Relaxed crystal structures

LiInO2 (I41/amd), relaxed in r2SCANh:
{"group": "I4_1/amd", "origin": 1, "cell": {"a": 4.307, "c": 9.308}, "sites": [["In", "4a", 0, 0, 0], ["Li", "4b", 0, 0, 0.5], ["O", "8e", 0, 0, 0.2336]]}

LiGaO2 (I-42d), relaxed in r2SCANh:
{"group": "I-42d", "cell": {"a": 4.438, "c": 8.638}, "sites": [["Ga", "4a", 0, 0, 0], ["Li", "4b", 0, 0, 0.5], ["O", "8d", 0.2264, 0.25, 0.125]]}

Li2MoO4 (I-4), relaxed in r2SCANh:
{"group": "I-4", "cell": {"a": 4.523, "c": 9.042}, "sites": [["Mo", "2a", 0, 0, 0], ["Li", "2b", 0, 0, 0.5], ["Li", "2c", 0, 0.5, 0.25], ["O", "8g", 0.2028, 0.2519, 0.1086]]}

Li2TeO3 (Cc), relaxed in r2SCANh:
{"group": "Cc", "cell": {"a": 5.464, "b": 9.41, "c": 6.786, "beta": 120.75}, "sites": [["Te", "4a", 0.019, 0.114, 0.3], ["Li", "4a", 0.0381, 0.4711, 0.3309], ["Li", "4a", 0.0519, 0.7972, 0.3229], ["O", "4a", 0.224, 0.2815, 0.3593], ["O", "4a", 0.8446, 0.15, 0.4715], ["O", "4a", 0.3059, 0.9842, 0.4944]]}

Na2TeO3 (Cc), relaxed in r2SCANh:
{"group": "Cc", "cell": {"a": 5.707, "b": 10.612, "c": 6.11, "beta": 106.19}, "sites": [["Te", "4a", 0.019, 0.0971, 0.3], ["Na", "4a", 0.016, 0.4224, 0.2327], ["Na", "4a", 0.0282, 0.7694, 0.2783], ["O", "4a", 0.2154, 0.2287, 0.4577], ["O", "4a", 0.7845, 0.1, 0.4673], ["O", "4a", 0.2242, 0.9636, 0.4352]]}
